Relaxed crystal structures

Mg2SiO4 (Fddd), relaxed in r2SCAN:
{"group": "Fddd", "origin": 2, "cell": {"a": 4.97, "b": 10.333, "c": 14.97}, "sites": [["Si", "8a", 0.125, 0.125, 0.125], ["Mg", "16g", 0.125, 0.125, 0.4992], ["O", "32h", 0.3228, 0.0382, 0.0624]]}

Mg2SiO4 (I-4), relaxed in r2SCAN:
{"group": "I-4", "cell": {"a": 4.35, "c": 9.144}, "sites": [["Si", "2a", 0, 0, 0], ["Mg", "2b", 0, 0, 0.5], ["Mg", "2c", 0, 0.5, 0.25], ["O", "8g", 0.1951, 0.2389, 0.1029]]}

Mg2SiO4 (P-421m), relaxed in r2SCAN:
{"group": "P-42_1m", "cell": {"a": 8.635, "c": 4.87}, "sites": [["Mg", "8f", 0.1324, 0.1162, 0.2482], ["Si", "4e", 0.3726, 0.1274, 0.7515], ["O", "2a", 0, 0, 0], ["O", "2c", 0.5, 0, 0.857], ["O", "4e", 0.2942, 0.2058, 0.0236], ["O", "8f", 0.2388, 0.0375, 0.5766]]}

Mg2SiO4 (P1), relaxed in r2SCAN:
{"group": "P1", "cell": {"a": 5.241, "b": 5.286, "c": 11.24, "alpha": 85.25, "beta": 98.19, "gamma": 120.66}, "sites": [["Mg", "1a", 0.677, 0, 0.112], ["Mg", "1a", 0.0177, 0.622, 0.0916], ["Mg", "1a", 0.384, 0.3656, 0.099], ["Mg", "1a", 0.38, -0.0023, 0.3167], ["Mg", "1a", 0.1244, 0.3703, 0.3235], ["Mg", "1a", 0.7824, 0.6462, 0.3252], ["Si", "1a", 0.4466, 0.2994, 0.5646], ["Si", "1a", 0.8054, -0.0358, 0.655], ["Si", "1a", 0.968, 0.002, 0.9388], ["O", "1a", 0.272, 0.0036, 0.0027], ["O", "1a", -0.013, 0.2851, 0.0002], ["O", "1a", 0.7026, 0.7133, 0.0026], ["O", "1a", 0.0307, 0.0184, 0.2289], ["O", "1a", 0.3851, 0.6676, 0.2037], ["O", "1a", 0.707, 0.326, 0.2076], ["O", "1a", 0.1347, 0.6668, 0.4103], ["O", "1a", 0.4684, 0.3395, 0.4206], ["O", "1a", 0.6047, 0.117, 0.6243], ["O", "1a", 0.6105, 0.617, 0.628], ["O", "1a", 0.09, 0.1199, 0.5787], ["O", "1a", 0.9309, 0.0077, 0.7959]]}

Mg2SiO4 (Imm2), relaxed in r2SCAN:
{"group": "Imm2", "cell": {"a": 3.349, "b": 9.425, "c": 4.511}, "sites": [["Si", "2a", 0, 0, 0], ["Mg", "4d", 0, 0.345, 0.0956], ["O", "2b", 0, 0.5, 0.4089], ["O", "2a", 0, 0, 0.365], ["O", "4d", 0, 0.1751, 0.855]]}

Mg2SiO4 (P4/nmm), relaxed in r2SCAN:
{"group": "P4/nmm", "origin": 1, "cell": {"a": 6.998, "c": 3.497}, "sites": [["Si", "2a", 0, 0, 0], ["Mg", "4e", 0.25, 0.25, 0.5], ["O", "8i", 0, 0.204, 0.231]]}
